Relaxed structures from a DFT study of vanadium on Mo's site beside O on S's site in free-standing monolayer 2H-MoS2

They can include metastable forms and reference structures, such as a clean host or a free molecule. Learned potentials proposed many of the starting structures, and made any amorphous part.

A slab (Mo35OS71V, charge +2, net moment 1 μB), relaxed in r2SCAN+rVV10:
108
Lattice="19.0338 0 0 -9.5169 16.4837 0 0 0 19" pbc="T T F"
S -0.001 1.798 7.837
S 3.174 1.84 7.996
S 6.345 1.833 8.042
S 9.515 1.835 8.049
S 12.688 1.834 8.041
S 15.86 1.838 7.994
S -1.595 4.57 7.993
S 1.596 4.568 7.994
S 4.766 4.582 8.033
S 14.265 4.582 8.032
S -3.177 7.325 8.033
S -0.001 7.335 8.014
S 3.177 7.325 8.034
S 6.349 7.327 8.048
S 12.684 7.328 8.048
S -4.763 10.072 8.046
S -1.588 10.076 8.035
S 1.588 10.074 8.035
S 4.761 10.072 8.046
S -6.337 12.818 8.037
S -3.169 12.817 8.039
S -0.001 12.821 8.04
S 3.169 12.818 8.038
S 6.338 12.817 8.036
S 9.516 12.831 8.044
S -7.967 15.585 8.049
S -4.75 15.564 8.024
S -1.582 15.568 8.039
S 1.581 15.567 8.039
S 4.748 15.564 8.023
S 7.933 4.582 8.051
S 11.1 4.581 8.051
S 9.516 7.329 8.056
S 7.934 10.074 8.051
S 11.1 10.074 8.05
S 7.969 15.587 8.05
V 0.002 0.127 9.523
Mo -1.517 2.703 9.487
Mo 1.515 2.699 9.489
Mo 0.001 5.477 9.543
Mo 3.168 0.012 9.557
Mo 6.341 -0.001 9.589
Mo 12.691 0.001 9.588
Mo 15.863 0.009 9.556
Mo 4.739 2.744 9.58
Mo 11.104 2.748 9.601
Mo 14.298 2.745 9.578
Mo 7.928 2.751 9.602
Mo 3.165 5.482 9.574
Mo 6.338 5.493 9.601
Mo 9.518 5.493 9.609
Mo 12.693 5.496 9.6
Mo 15.867 5.479 9.572
Mo -4.756 8.235 9.598
Mo -1.583 8.238 9.582
Mo 1.58 8.235 9.582
Mo 4.758 8.235 9.598
Mo 7.93 8.246 9.608
Mo 11.102 8.245 9.608
Mo -6.349 10.994 9.6
Mo -3.173 10.988 9.595
Mo 0.001 10.984 9.591
Mo 3.172 10.99 9.595
Mo 6.347 10.992 9.601
Mo 9.518 11.003 9.604
Mo -7.913 13.745 9.586
Mo -4.757 13.74 9.588
Mo -1.585 13.739 9.594
Mo 1.583 13.737 9.594
Mo 4.759 13.739 9.588
Mo 7.912 13.746 9.586
Mo 0.001 16.481 9.598
O -0.003 1.784 10.506
S 3.096 1.837 11.097
S 6.323 1.83 11.141
S 12.711 1.831 11.14
S 15.937 1.836 11.096
S -1.549 4.51 11.082
S 1.549 4.508 11.083
S 4.738 4.571 11.139
S 14.294 4.571 11.137
S -3.159 7.306 11.136
S -0.001 7.299 11.123
S 3.159 7.308 11.137
S -1.583 10.064 11.144
S 1.583 10.063 11.145
S -6.339 12.834 11.149
S -3.173 12.821 11.148
S -0.001 12.818 11.148
S 3.173 12.822 11.147
S 6.339 12.833 11.149
S 9.516 12.853 11.142
S -7.991 15.642 11.06
S -4.774 15.579 11.132
S -1.589 15.569 11.15
S 1.59 15.567 11.149
S 4.772 15.579 11.131
S 7.992 15.644 11.059
S 9.516 1.831 11.154
S 7.925 4.577 11.159
S 11.109 4.576 11.158
S 6.338 7.323 11.159
S 9.516 7.329 11.163
S 12.696 7.324 11.158
S -4.756 10.072 11.152
S 4.754 10.072 11.152
S 7.931 10.082 11.16
S 11.103 10.081 11.16

A slab (Mo35OS71V, charge +1), relaxed in r2SCAN+rVV10:
108
Lattice="19.0338 0 0 -9.5169 16.4837 0 0 0 19" pbc="T T F"
S 0 1.802 7.84
S 3.175 1.841 7.996
S 6.345 1.836 8.039
S 9.517 1.837 8.043
S 12.689 1.836 8.037
S 15.861 1.841 7.994
S -1.594 4.571 7.993
S 1.595 4.571 7.995
S 4.766 4.583 8.032
S 7.934 4.581 8.046
S 11.1 4.581 8.045
S 14.268 4.583 8.029
S -3.175 7.325 8.03
S 0.001 7.335 8.012
S 3.176 7.324 8.031
S 6.348 7.327 8.045
S 12.686 7.327 8.044
S -4.759 10.071 8.042
S -1.586 10.074 8.032
S 1.587 10.074 8.032
S 4.759 10.07 8.042
S 7.933 10.073 8.048
S 11.101 10.074 8.048
S -6.338 12.82 8.041
S -3.166 12.817 8.035
S 0 12.82 8.034
S 3.166 12.816 8.034
S 6.339 12.819 8.039
S 9.518 12.828 8.041
S -7.967 15.59 8.05
S -4.746 15.564 8.023
S -1.581 15.569 8.036
S 1.581 15.569 8.035
S 4.747 15.564 8.021
S 7.968 15.591 8.05
S 9.517 7.328 8.051
V 0.001 0.121 9.522
Mo -1.52 2.704 9.489
Mo 1.521 2.704 9.49
Mo 0 5.482 9.544
Mo 3.169 0.008 9.556
Mo 6.346 0 9.587
Mo 9.517 0.002 9.594
Mo 12.689 0 9.585
Mo 15.866 0.008 9.555
Mo 4.737 2.749 9.578
Mo 7.927 2.749 9.599
Mo 11.108 2.748 9.597
Mo 14.298 2.749 9.575
Mo -3.163 5.48 9.571
Mo 3.163 5.48 9.573
Mo 6.343 5.493 9.598
Mo 9.517 5.496 9.605
Mo 12.692 5.493 9.596
Mo -4.754 8.238 9.594
Mo -1.583 8.235 9.58
Mo 1.584 8.235 9.58
Mo 4.755 8.238 9.595
Mo 7.929 8.243 9.604
Mo 11.105 8.243 9.604
Mo -6.345 10.989 9.597
Mo -3.169 10.987 9.592
Mo 0 10.987 9.588
Mo 3.169 10.987 9.591
Mo 6.345 10.989 9.597
Mo 9.517 11.004 9.6
Mo -7.921 13.749 9.583
Mo -4.753 13.742 9.586
Mo -1.585 13.736 9.591
Mo 1.585 13.736 9.59
Mo 4.754 13.741 9.585
Mo 7.921 13.749 9.582
O 0 1.776 10.496
S 3.098 1.836 11.098
S 6.324 1.832 11.14
S 12.711 1.832 11.137
S 15.936 1.836 11.096
S -1.55 4.514 11.083
S 1.55 4.514 11.084
S 4.74 4.572 11.138
S 14.294 4.572 11.136
S -3.159 7.308 11.136
S 0 7.301 11.123
S 3.159 7.308 11.138
S -4.753 10.07 11.149
S -1.582 10.064 11.142
S 1.583 10.064 11.142
S 4.753 10.071 11.149
S -6.34 12.834 11.139
S -3.169 12.821 11.145
S 0.001 12.818 11.145
S 3.17 12.821 11.144
S 6.34 12.834 11.138
S 9.517 12.848 11.14
S -7.987 15.645 11.056
S -4.769 15.579 11.13
S -1.587 15.568 11.146
S 1.589 15.569 11.145
S 4.77 15.579 11.128
S 7.988 15.645 11.055
S 9.518 1.832 11.152
S 7.926 4.577 11.157
S 11.109 4.577 11.156
S 6.338 7.324 11.156
S 9.518 7.328 11.16
S 12.696 7.323 11.154
S 7.93 10.08 11.155
S 11.104 10.08 11.155

A slab (Mo35OS71V, charge +1, net moment 2 μB), relaxed in r2SCAN+rVV10:
108
Lattice="19.0338 0 0 -9.5169 16.4837 0 0 0 19" pbc="T T F"
S 0.001 1.804 7.839
S 3.171 1.838 7.991
S 6.343 1.836 8.036
S 9.518 1.836 8.044
S 12.688 1.834 8.035
S 15.86 1.841 7.99
S -1.598 4.567 7.989
S 1.595 4.572 7.988
S 4.766 4.582 8.026
S 7.932 4.58 8.046
S 11.1 4.582 8.046
S 14.268 4.582 8.027
S -3.178 7.324 8.029
S 0 7.333 8.011
S 3.176 7.323 8.03
S 6.347 7.328 8.044
S 12.684 7.326 8.044
S -4.761 10.071 8.043
S -1.589 10.073 8.033
S 1.586 10.075 8.032
S 4.762 10.072 8.042
S 7.933 10.073 8.046
S 11.099 10.075 8.047
S -6.34 12.817 8.03
S -3.171 12.819 8.036
S 0 12.821 8.036
S 3.169 12.817 8.035
S 6.337 12.819 8.031
S 9.518 12.831 8.038
S -7.968 15.587 8.043
S -4.749 15.564 8.018
S -1.583 15.568 8.036
S 1.582 15.57 8.035
S 4.751 15.566 8.019
S 7.964 15.584 8.04
S 9.517 7.328 8.051
V -0.005 0.122 9.515
Mo -1.512 2.698 9.488
Mo 1.512 2.708 9.486
Mo -0.003 5.475 9.541
Mo 3.172 0.009 9.554
Mo 6.34 0.002 9.585
Mo 9.515 -0.001 9.595
Mo 12.694 0 9.585
Mo 15.867 0.016 9.553
Mo 4.734 2.746 9.575
Mo 7.929 2.747 9.598
Mo 14.293 2.745 9.576
Mo 11.106 2.751 9.598
Mo 3.168 5.477 9.571
Mo 6.339 5.495 9.597
Mo 9.515 5.494 9.605
Mo 12.694 5.492 9.597
Mo 15.867 5.481 9.571
Mo -1.582 8.232 9.58
Mo 1.582 8.236 9.58
Mo 4.754 8.236 9.595
Mo 7.93 8.244 9.605
Mo 11.104 8.245 9.605
Mo 14.276 8.235 9.596
Mo -6.348 10.993 9.598
Mo -3.172 10.989 9.593
Mo -0.002 10.985 9.59
Mo 3.172 10.987 9.593
Mo 6.348 10.995 9.598
Mo 9.514 11.001 9.601
Mo -7.914 13.745 9.583
Mo -4.763 13.74 9.586
Mo -1.585 13.737 9.592
Mo 1.586 13.739 9.592
Mo 4.758 13.74 9.585
Mo 7.914 13.746 9.582
O 0.003 1.793 10.519
S 3.094 1.834 11.095
S 6.321 1.833 11.14
S 12.711 1.831 11.141
S 15.937 1.838 11.098
S -1.55 4.506 11.086
S 1.548 4.51 11.086
S 4.739 4.571 11.138
S 14.295 4.57 11.138
S -3.16 7.306 11.138
S 0 7.296 11.123
S 3.158 7.305 11.137
S -1.585 10.061 11.143
S 1.582 10.064 11.144
S -6.343 12.834 11.149
S -3.176 12.823 11.146
S 0 12.819 11.146
S 3.174 12.822 11.146
S 6.34 12.836 11.148
S 9.518 12.853 11.14
S -7.995 15.648 11.062
S -4.775 15.58 11.131
S -1.591 15.569 11.147
S 1.59 15.57 11.147
S 4.778 15.582 11.129
S 7.992 15.643 11.063
S 9.518 1.832 11.152
S 7.924 4.576 11.156
S 11.108 4.577 11.157
S 6.337 7.324 11.156
S 9.517 7.328 11.161
S 12.694 7.322 11.157
S -4.756 10.072 11.151
S 4.756 10.073 11.15
S 7.93 10.08 11.159
S 11.101 10.082 11.158

A slab (Mo35OS71V, net moment 1 μB), relaxed in r2SCAN+rVV10:
108
Lattice="19.0338 0 0 -9.5169 16.4837 0 0 0 19" pbc="T T F"
S 0 1.805 7.84
S 3.171 1.841 7.989
S 6.343 1.836 8.035
S 9.517 1.836 8.044
S 12.691 1.836 8.034
S 15.863 1.841 7.989
S -1.595 4.569 7.987
S 1.595 4.569 7.987
S 4.765 4.581 8.027
S 7.933 4.581 8.046
S 11.101 4.581 8.046
S 14.269 4.581 8.026
S -3.175 7.322 8.028
S 0 7.332 8.01
S 3.175 7.322 8.029
S 6.347 7.327 8.045
S 12.686 7.327 8.044
S -4.76 10.071 8.042
S -1.587 10.073 8.033
S 1.587 10.073 8.033
S 4.76 10.071 8.042
S 7.932 10.075 8.047
S 11.102 10.075 8.047
S -6.34 12.82 8.035
S -3.168 12.818 8.036
S 0 12.82 8.037
S 3.168 12.818 8.035
S 6.34 12.82 8.035
S 9.517 12.829 8.035
S -7.964 15.587 8.037
S -4.749 15.564 8.018
S -1.583 15.569 8.037
S 1.583 15.569 8.036
S 4.749 15.565 8.018
S 7.964 15.588 8.037
S 9.517 7.328 8.051
V 0 0.116 9.509
Mo -1.517 2.704 9.486
Mo 1.518 2.704 9.486
Mo 0 5.477 9.541
Mo 3.166 0.011 9.551
Mo 6.341 0.002 9.585
Mo 9.517 0.001 9.595
Mo 12.693 0.002 9.585
Mo 15.868 0.011 9.551
Mo 4.736 2.749 9.575
Mo 7.925 2.748 9.598
Mo 11.109 2.748 9.598
Mo 14.298 2.749 9.574
Mo -3.163 5.477 9.57
Mo 3.163 5.477 9.571
Mo 6.34 5.493 9.597
Mo 9.517 5.495 9.605
Mo 12.693 5.493 9.596
Mo -4.754 8.236 9.595
Mo -1.584 8.232 9.58
Mo 1.584 8.232 9.58
Mo 4.754 8.236 9.595
Mo 7.93 8.245 9.604
Mo 11.104 8.245 9.604
Mo -6.345 10.993 9.597
Mo -3.171 10.987 9.593
Mo 0 10.985 9.59
Mo 3.171 10.987 9.593
Mo 6.345 10.993 9.597
Mo 9.517 11.003 9.599
Mo -4.757 13.742 9.585
Mo -1.586 13.737 9.592
Mo 1.586 13.737 9.592
Mo 4.757 13.742 9.585
Mo -7.925 13.751 9.579
Mo 7.925 13.751 9.579
O 0 1.786 10.51
S 3.092 1.836 11.097
S 6.319 1.832 11.14
S 12.715 1.832 11.14
S 15.942 1.836 11.097
S -1.549 4.509 11.087
S 1.549 4.509 11.087
S 4.738 4.57 11.138
S 14.296 4.569 11.137
S -3.158 7.304 11.137
S 0 7.294 11.122
S 3.158 7.304 11.138
S -1.584 10.062 11.143
S 1.584 10.062 11.142
S -6.345 12.838 11.141
S -3.173 12.823 11.146
S 0 12.818 11.147
S 3.173 12.823 11.145
S 6.345 12.838 11.141
S 9.517 12.852 11.14
S -7.99 15.647 11.058
S -4.777 15.581 11.129
S -1.592 15.57 11.147
S 1.592 15.57 11.146
S 4.777 15.582 11.128
S 7.99 15.647 11.058
S 9.517 1.832 11.152
S 7.924 4.577 11.157
S 11.11 4.577 11.156
S 6.338 7.323 11.155
S 9.517 7.328 11.16
S 12.696 7.323 11.155
S -4.755 10.071 11.15
S 4.755 10.071 11.15
S 7.93 10.083 11.156
S 11.104 10.083 11.156

A slab (Mo35OS71V, charge +1), relaxed in HSE06:
108
Lattice="18.902 0 0 -9.451 16.3696 0 0 0 19" pbc="T T F"
S 0 1.781 7.856
S 3.157 1.829 7.995
S 6.302 1.823 8.039
S 9.451 1.825 8.045
S 12.6 1.824 8.04
S 15.745 1.829 7.995
S -1.585 4.535 7.993
S 1.585 4.535 7.993
S 7.879 4.55 8.044
S 11.023 4.55 8.044
S 4.735 4.55 8.028
S 14.167 4.55 8.028
S -3.154 7.272 8.026
S 0 7.282 8.009
S 3.155 7.272 8.026
S 6.305 7.276 8.042
S 9.451 7.278 8.05
S 12.597 7.276 8.042
S -4.726 10 8.042
S -1.576 10.004 8.031
S 1.576 10.004 8.031
S 4.726 10 8.042
S 7.88 10.006 8.048
S 11.022 10.006 8.048
S -6.285 12.728 8.04
S -3.143 12.731 8.037
S 0 12.734 8.037
S 3.143 12.731 8.037
S 6.285 12.728 8.04
S -4.712 15.461 8.028
S -1.569 15.463 8.038
S 1.569 15.463 8.038
S 4.712 15.461 8.028
S 9.451 12.753 8.05
S -7.909 15.483 8.073
S 7.909 15.484 8.073
V 0 0.163 9.55
Mo -1.525 2.684 9.487
Mo 1.525 2.684 9.486
Mo 0 5.441 9.535
Mo 3.149 0.015 9.558
Mo 6.305 0.003 9.583
Mo 9.451 0.003 9.59
Mo 12.598 0.003 9.583
Mo 15.753 0.015 9.559
Mo 4.705 2.733 9.572
Mo 7.872 2.732 9.592
Mo 11.031 2.732 9.592
Mo 14.197 2.733 9.572
Mo -3.143 5.441 9.563
Mo 3.143 5.441 9.563
Mo 6.3 5.456 9.588
Mo 9.451 5.458 9.596
Mo 12.602 5.456 9.588
Mo -4.722 8.178 9.585
Mo -1.574 8.176 9.57
Mo 1.574 8.176 9.57
Mo 4.722 8.178 9.585
Mo 7.874 8.188 9.596
Mo 11.028 8.188 9.596
Mo -3.147 10.911 9.585
Mo 0 10.91 9.581
Mo 3.147 10.911 9.585
Mo 6.303 10.912 9.591
Mo 9.451 10.933 9.596
Mo 12.599 10.912 9.591
Mo -7.842 13.645 9.587
Mo -4.718 13.648 9.583
Mo -1.574 13.643 9.586
Mo 1.574 13.643 9.586
Mo 4.718 13.648 9.583
Mo 7.842 13.645 9.587
O 0 1.764 10.501
S -7.918 15.524 11.047
S 7.919 15.524 11.047
S 3.082 1.833 11.096
S 6.282 1.823 11.128
S 9.451 1.822 11.139
S 12.62 1.823 11.128
S 15.82 1.833 11.096
S -1.541 4.486 11.071
S 1.541 4.486 11.071
S 4.709 4.544 11.124
S 7.871 4.548 11.142
S 11.031 4.548 11.142
S 14.193 4.544 11.124
S 0 7.249 11.105
S -3.137 7.255 11.121
S 3.137 7.255 11.121
S 6.294 7.273 11.139
S 9.451 7.278 11.144
S 12.608 7.273 11.139
S -4.719 9.998 11.134
S -1.571 9.991 11.126
S 1.571 9.991 11.126
S 4.719 9.998 11.134
S 7.876 10.009 11.142
S 11.026 10.009 11.142
S -6.281 12.735 11.134
S -3.144 12.731 11.133
S 0 12.729 11.132
S 3.145 12.731 11.133
S 6.281 12.735 11.134
S 9.451 12.764 11.13
S -4.73 15.475 11.122
S -1.575 15.463 11.136
S 1.575 15.463 11.136
S 4.73 15.475 11.122

A slab (Mo35OS71V, charge +1, net moment 2 μB), relaxed in HSE06:
108
Lattice="18.902 0 0 -9.451 16.3696 0 0 0 19" pbc="T T F"
S 0.001 1.809 7.853
S 3.144 1.82 8.006
S 6.3 1.825 8.039
S 9.453 1.824 8.045
S 12.601 1.824 8.036
S 15.749 1.833 7.99
S -1.591 4.537 7.991
S 4.734 4.549 8.026
S 7.878 4.548 8.047
S 1.584 4.554 7.985
S 11.023 4.55 8.046
S 14.168 4.551 8.028
S -3.157 7.272 8.03
S -0.002 7.284 8.012
S 3.155 7.273 8.031
S 6.304 7.276 8.044
S 12.597 7.275 8.046
S -4.727 9.999 8.044
S -1.578 10.003 8.035
S 1.575 10.005 8.033
S 4.729 10.001 8.043
S 7.878 10.002 8.045
S 11.023 10.003 8.05
S -6.292 12.724 8.034
S -3.147 12.729 8.041
S 0.001 12.733 8.038
S 3.146 12.73 8.036
S 6.292 12.728 8.032
S 9.457 12.74 8.041
S -4.704 15.452 8.02
S -1.569 15.462 8.04
S 1.572 15.464 8.037
S 4.718 15.463 8.022
S 7.898 15.47 8.035
S 9.452 7.276 8.052
S -7.903 15.48 8.059
Mo 15.763 0.02 9.548
V -0.027 0.113 9.515
Mo -1.514 2.683 9.487
Mo 1.496 2.721 9.486
Mo -0.003 5.442 9.537
Mo 6.299 0.004 9.583
Mo 9.452 0.004 9.59
Mo 12.604 0.004 9.58
Mo 4.701 2.731 9.572
Mo 7.873 2.728 9.593
Mo 11.032 2.732 9.592
Mo 14.196 2.73 9.571
Mo 3.148 5.437 9.565
Mo 15.756 5.443 9.566
Mo 6.296 5.456 9.59
Mo 9.45 5.457 9.599
Mo 12.603 5.454 9.591
Mo -1.575 8.174 9.574
Mo 1.572 8.178 9.574
Mo 4.723 8.179 9.588
Mo 7.874 8.186 9.598
Mo 11.028 8.185 9.599
Mo 14.178 8.178 9.59
Mo -6.302 10.915 9.594
Mo -3.15 10.909 9.588
Mo -0.001 10.91 9.584
Mo 3.149 10.912 9.586
Mo 6.306 10.915 9.59
Mo 9.448 10.923 9.594
Mo -7.854 13.639 9.581
Mo -4.728 13.646 9.583
Mo -1.573 13.642 9.588
Mo 1.577 13.644 9.586
Mo 4.725 13.646 9.579
Mo 7.855 13.652 9.575
Mo -6.276 16.361 9.56
O 0.015 1.793 10.508
S 3.073 1.818 11.082
S 6.279 1.824 11.129
S 9.454 1.821 11.141
S 12.623 1.821 11.129
S 15.824 1.829 11.093
S -1.545 4.48 11.078
S 1.539 4.496 11.081
S 4.708 4.54 11.128
S 7.87 4.545 11.143
S 11.031 4.546 11.144
S 14.194 4.54 11.126
S -0.001 7.247 11.11
S -3.139 7.254 11.127
S 3.138 7.255 11.122
S 6.294 7.273 11.142
S 9.451 7.276 11.147
S 12.606 7.271 11.143
S -4.722 9.998 11.139
S -1.573 9.991 11.13
S 1.573 9.994 11.129
S 4.723 10.002 11.135
S 7.874 10.008 11.145
S 11.024 10.009 11.144
S -6.295 12.739 11.14
S -3.15 12.732 11.133
S 0.002 12.73 11.134
S 3.152 12.734 11.132
S 6.295 12.745 11.132
S 9.453 12.76 11.127
S -7.928 15.536 11.054
S -4.725 15.465 11.13
S -1.575 15.463 11.135
S 1.581 15.464 11.134
S 4.744 15.477 11.115
S 7.922 15.522 11.059

A slab (Mo35OS71V, charge +1), relaxed in HSE06:
108
Lattice="18.902 0 0 -9.451 16.3696 0 0 0 19" pbc="T T F"
S -0.004 1.794 7.853
S 3.15 1.825 8.005
S 6.302 1.824 8.04
S 9.452 1.825 8.045
S 12.6 1.825 8.038
S 15.746 1.831 7.993
S -1.589 4.539 7.992
S 1.583 4.55 7.991
S 7.879 4.55 8.047
S 4.734 4.551 8.028
S 11.023 4.551 8.046
S 14.167 4.551 8.029
S -3.156 7.274 8.029
S -0.003 7.286 8.011
S 3.154 7.276 8.029
S 6.305 7.277 8.044
S 12.597 7.276 8.046
S -4.727 10 8.045
S -1.578 10.005 8.034
S 1.575 10.006 8.033
S 4.727 10.002 8.042
S 7.878 10.004 8.048
S -6.292 12.728 8.041
S -3.145 12.729 8.04
S 0 12.733 8.038
S 3.145 12.732 8.037
S 6.289 12.729 8.036
S 9.451 12.74 8.047
S -4.708 15.453 8.027
S -1.568 15.462 8.04
S 1.572 15.464 8.038
S 4.715 15.461 8.023
S 9.452 7.277 8.051
S 11.024 10.004 8.05
S -7.915 15.488 8.072
S 7.91 15.481 8.057
V -0.025 0.133 9.534
Mo -1.515 2.683 9.485
Mo 1.509 2.707 9.487
Mo -0.005 5.444 9.536
Mo 3.165 0.001 9.561
Mo 6.303 0.004 9.584
Mo 9.453 0.004 9.59
Mo 12.603 0.003 9.581
Mo 15.753 0.019 9.552
Mo 4.702 2.73 9.572
Mo 7.873 2.731 9.593
Mo 11.031 2.732 9.593
Mo 14.196 2.732 9.571
Mo 3.146 5.443 9.564
Mo 15.757 5.443 9.565
Mo 6.297 5.457 9.59
Mo 9.451 5.458 9.598
Mo 12.603 5.456 9.591
Mo -4.723 8.179 9.589
Mo -1.575 8.177 9.573
Mo 1.572 8.179 9.572
Mo 4.723 8.181 9.587
Mo 7.875 8.187 9.598
Mo 11.027 8.187 9.599
Mo -6.301 10.913 9.594
Mo -3.149 10.91 9.588
Mo -0.001 10.911 9.583
Mo 3.148 10.912 9.586
Mo 6.302 10.914 9.591
Mo 9.45 10.925 9.596
Mo -7.857 13.646 9.586
Mo -4.722 13.644 9.585
Mo -1.573 13.642 9.588
Mo 1.574 13.644 9.586
Mo 4.723 13.648 9.581
Mo 7.854 13.643 9.58
O 0.009 1.771 10.497
S -7.93 15.536 11.05
S 7.923 15.528 11.049
S 3.079 1.825 11.086
S 6.282 1.823 11.129
S 9.453 1.822 11.14
S 12.622 1.822 11.128
S 15.821 1.829 11.092
S -1.544 4.483 11.074
S 1.539 4.497 11.072
S 4.708 4.543 11.125
S 7.871 4.547 11.143
S 11.031 4.547 11.144
S 14.194 4.542 11.125
S -3.138 7.256 11.125
S -0.002 7.251 11.108
S 3.137 7.259 11.122
S 6.294 7.273 11.141
S 9.451 7.277 11.147
S 12.607 7.272 11.143
S -4.721 9.998 11.139
S -1.572 9.993 11.129
S 1.572 9.994 11.128
S 4.721 10 11.135
S 7.873 10.008 11.144
S 11.027 10.008 11.145
S -6.292 12.74 11.137
S -3.146 12.731 11.135
S 0.002 12.729 11.134
S 3.149 12.734 11.132
S 6.289 12.741 11.133
S 9.448 12.757 11.13
S -4.726 15.466 11.126
S -1.574 15.463 11.136
S 1.58 15.464 11.135
S 4.738 15.475 11.119

A slab (Mo35OS71V, net moment 1 μB), relaxed in HSE06:
108
Lattice="18.902 0 0 -9.451 16.3696 0 0 0 19" pbc="T T F"
S 0 1.794 7.853
S 3.148 1.83 7.994
S 6.299 1.823 8.039
S 9.451 1.823 8.048
S 12.603 1.823 8.039
S 15.754 1.83 7.994
S -1.584 4.535 7.993
S 1.584 4.536 7.993
S 4.732 4.549 8.03
S 7.878 4.549 8.049
S 11.024 4.549 8.049
S 14.17 4.549 8.03
S -3.153 7.271 8.032
S 0 7.279 8.015
S 3.153 7.271 8.032
S 6.303 7.277 8.048
S 12.599 7.277 8.047
S -4.726 10.001 8.045
S -1.576 10.003 8.037
S 1.576 10.003 8.037
S 4.726 10.001 8.045
S 7.878 10.006 8.049
S 11.024 10.007 8.049
S -6.292 12.731 8.037
S -3.146 12.731 8.04
S 0 12.732 8.041
S 3.146 12.731 8.04
S 6.292 12.731 8.038
S 9.451 12.744 8.041
S -7.906 15.48 8.048
S -4.717 15.46 8.024
S -1.572 15.463 8.041
S 1.572 15.463 8.041
S 4.717 15.46 8.024
S 7.906 15.48 8.048
S 9.451 7.278 8.053
V 0 0.129 9.514
Mo -1.511 2.686 9.488
Mo 1.511 2.686 9.488
Mo 0 5.438 9.539
Mo 3.144 0.015 9.551
Mo 6.297 0.003 9.583
Mo 9.451 0.002 9.592
Mo 12.605 0.003 9.583
Mo 15.758 0.015 9.551
Mo 4.704 2.731 9.572
Mo 7.87 2.73 9.594
Mo 11.032 2.73 9.594
Mo 14.198 2.731 9.572
Mo 3.143 5.439 9.567
Mo 15.759 5.439 9.567
Mo 6.297 5.455 9.592
Mo 9.451 5.458 9.6
Mo 12.605 5.455 9.592
Mo -4.722 8.179 9.59
Mo -1.573 8.175 9.576
Mo 1.573 8.175 9.576
Mo 4.722 8.179 9.59
Mo 7.875 8.188 9.599
Mo 11.027 8.188 9.599
Mo -6.301 10.916 9.592
Mo -3.149 10.911 9.588
Mo 0 10.91 9.586
Mo 3.149 10.911 9.589
Mo 6.301 10.916 9.593
Mo 9.451 10.926 9.594
Mo -4.724 13.647 9.582
Mo -1.575 13.643 9.589
Mo 1.575 13.643 9.589
Mo 4.724 13.647 9.582
Mo -7.861 13.653 9.578
Mo 7.861 13.653 9.578
O 0 1.781 10.511
S 3.074 1.827 11.092
S 6.277 1.821 11.129
S 9.451 1.82 11.14
S 12.625 1.821 11.129
S 15.828 1.827 11.092
S -1.54 4.48 11.079
S 1.54 4.48 11.079
S 4.706 4.539 11.127
S 7.87 4.546 11.144
S 11.032 4.546 11.144
S 14.196 4.539 11.127
S 0 7.244 11.11
S -3.137 7.253 11.125
S 3.137 7.253 11.125
S 6.294 7.273 11.142
S 9.451 7.278 11.147
S 12.608 7.273 11.142
S -4.722 10.001 11.137
S -1.573 9.992 11.13
S 1.573 9.992 11.13
S 4.722 10.001 11.137
S 7.876 10.013 11.143
S 11.026 10.013 11.143
S -6.296 12.746 11.132
S -3.151 12.734 11.134
S 0 12.729 11.135
S 3.151 12.734 11.134
S 6.296 12.746 11.133
S 9.451 12.764 11.128
S -7.93 15.532 11.05
S -4.743 15.475 11.12
S -1.58 15.463 11.135
S 1.58 15.463 11.135
S 4.743 15.475 11.12
S 7.93 15.532 11.05
